Relaxed structures from a DFT study of an O vacancy holding one H in amorphous In-Ga-Zn oxide (In:Ga:Zn = 2:1:3)

They can include metastable forms and reference structures, such as a clean host or a free molecule. Learned potentials proposed many of the starting structures, and made any amorphous part.

A periodic cell (Ga12HIn24O89Zn36, charge +1), relaxed in HSE06:
162
Lattice="12.7144 0 0 0 12.7144 0 0 0 12.7144" pbc="T T T"
O 1.807 3.241 0.13
Zn 10.156 11.021 0.105
O 12.113 11.213 0.357
O 9.085 0.009 0.577
Zn 7.678 9.15 0.578
O 11.872 1.485 0.696
Zn 12.634 9.271 0.658
Zn 9.936 1.806 0.957
O 5.773 0.311 1.123
In 3.522 4.198 1.147
In 7.26 5.731 1.104
O 2.345 5.952 1.107
Zn 10.13 7.447 1.079
Zn 5.181 11.226 1.068
O 1.767 9.267 1.161
O 9.587 9.416 1.18
O 1.878 0.46 1.283
Zn 4.654 7.331 1.259
Ga 0.106 12.663 1.276
Zn 0.276 2.969 1.381
O 11.819 4.596 1.41
O 6.595 7.784 1.409
Ga 0.485 5.983 1.537
O 12.08 7.561 1.546
O 7.082 10.625 1.764
O 5.184 5.473 1.939
In 7.548 0.003 2.143
O 9.1 6.112 2.169
O 4.255 10.462 2.611
Zn 2.511 1.398 2.946
O 9.828 2.312 2.861
O 3.653 3.237 2.967
In 10.489 4.553 3.039
In 2.591 9.239 3.021
O 12.255 12.4 3.002
O 6.958 1.802 3.096
O 1.043 2.732 3.122
In 6.113 9.211 3.142
O 4.407 7.876 3.181
In 9.238 10.117 3.241
O 0.673 5.636 3.395
Zn 10.666 0.655 3.518
Zn 12.046 7.939 3.545
O 9.044 12.176 3.554
Ga 5.063 6.159 3.673
O 7.995 8.607 3.795
Zn 5.17 2.251 3.938
Ga 8.284 2.63 3.968
In 2.227 4.428 3.983
O 3.936 0.761 4.051
O 1.145 8.315 4.079
O 10.826 6.433 4.172
O 10.912 9.403 4.21
In 8.669 6.715 4.267
O 8.723 4.405 4.354
O 6.168 10.787 4.514
In 4.178 11.542 4.525
O 6.601 6.251 4.649
O 2.17 10.774 4.62
Zn 0.033 2.523 4.752
O 3.808 5.526 4.822
In 0.332 11.875 4.843
O 11.296 3.704 4.862
O 1.138 1.047 5.323
O 11.159 0.29 5.431
O 5.985 3.044 5.521
In 12.288 5.618 5.457
O 8.688 1.931 5.649
O 1.163 4.208 5.801
O 8.726 10.534 5.908
In 9.117 12.558 5.939
Zn 6.377 4.829 6.039
In 1.508 8.994 5.994
In 10.347 9.265 6.198
Ga 6.815 10.749 6.222
In 9.605 3.875 6.329
Zn 3.946 6.768 6.274
O 12.543 10.437 6.274
O 9.198 7.459 6.357
O 0.278 7.269 6.517
O 3.544 8.611 6.46
Zn 6.797 1.75 6.606
O 4.617 11.153 6.572
O 7.129 12.505 6.846
Ga 1.781 1.497 6.949
Zn 11.457 1.105 7.148
O 7.971 4.907 7.244
O 11.089 5.126 7.211
O 2.981 2.825 7.31
Ga 2.04 4.364 7.41
O 5.622 6.341 7.368
In 7.414 7.374 7.423
O 6.472 9.295 7.367
O 2.831 5.997 7.725
Ga 4.629 9.421 7.74
O 10.388 2.701 7.936
Ga 3.917 12.19 7.899
O 2.169 12.675 7.889
O 9.91 0.033 7.954
O 0.251 1.873 7.989
Zn 10.197 6.537 8.073
Ga 12.555 10.313 8.123
O 1.285 9.183 8.206
O 10.834 9.569 8.224
O 4.921 0.896 8.39
O 7.606 2.02 8.523
In 0.841 6.938 8.47
Zn 11.881 3.736 8.637
Zn 6.653 0.257 8.834
Zn 7.205 3.966 8.826
O 0.844 4.739 8.798
Ga 9.329 1.574 8.887
Zn 3.974 2.456 9.011
In 4.398 6.074 9.145
O 8.756 7.484 9.147
O 4.141 10.761 9.059
O 5.238 3.99 9.209
O 4.439 8.237 9.316
Zn 1.032 0.684 9.409
O 11.627 7.026 9.436
O 12.395 11.619 9.364
Zn 10.434 11.777 9.569
Zn 2.555 9.204 9.714
O 2.336 2.292 10.141
In 10.465 8.644 10.14
O 8.236 4.635 10.315
O 1.767 7.469 10.313
O 7.307 12.056 10.317
O 10.007 0.936 10.505
Zn 7.752 10.318 10.592
O 11.984 3.461 10.708
In 1.373 4.077 10.826
O 3.26 5.114 10.819
Zn 4.009 11.562 10.835
O 5.834 6.144 10.89
In 8.033 6.583 10.925
O 9.697 10.49 10.873
Zn 5.3 8.769 11.028
Zn 5.026 4.174 11.108
O 2.225 10.567 11.078
Zn 0.002 7.35 11.172
Zn 0.347 11.087 11.217
O 0.575 0.465 11.276
Zn 11.675 1.633 11.382
O 7.279 8.673 11.37
O 12.108 9.126 11.438
Zn 8.318 0.49 11.529
O 4.165 0.597 11.538
H 5.293 6.635 11.54
O 7.097 1.959 11.719
Zn 2.559 6.586 11.912
O 9.951 6.755 11.911
Zn 7.929 3.666 11.957
In 2.321 1.325 12.097
In 11.006 4.83 12.062
O 0.274 5.71 12.085
O 4.839 10.352 12.118
O 4.058 7.777 12.261
Ga 5.522 1.45 12.461
Zn 3.04 9.574 12.559
O 4.796 3.149 12.656
O 9.662 3.41 12.692
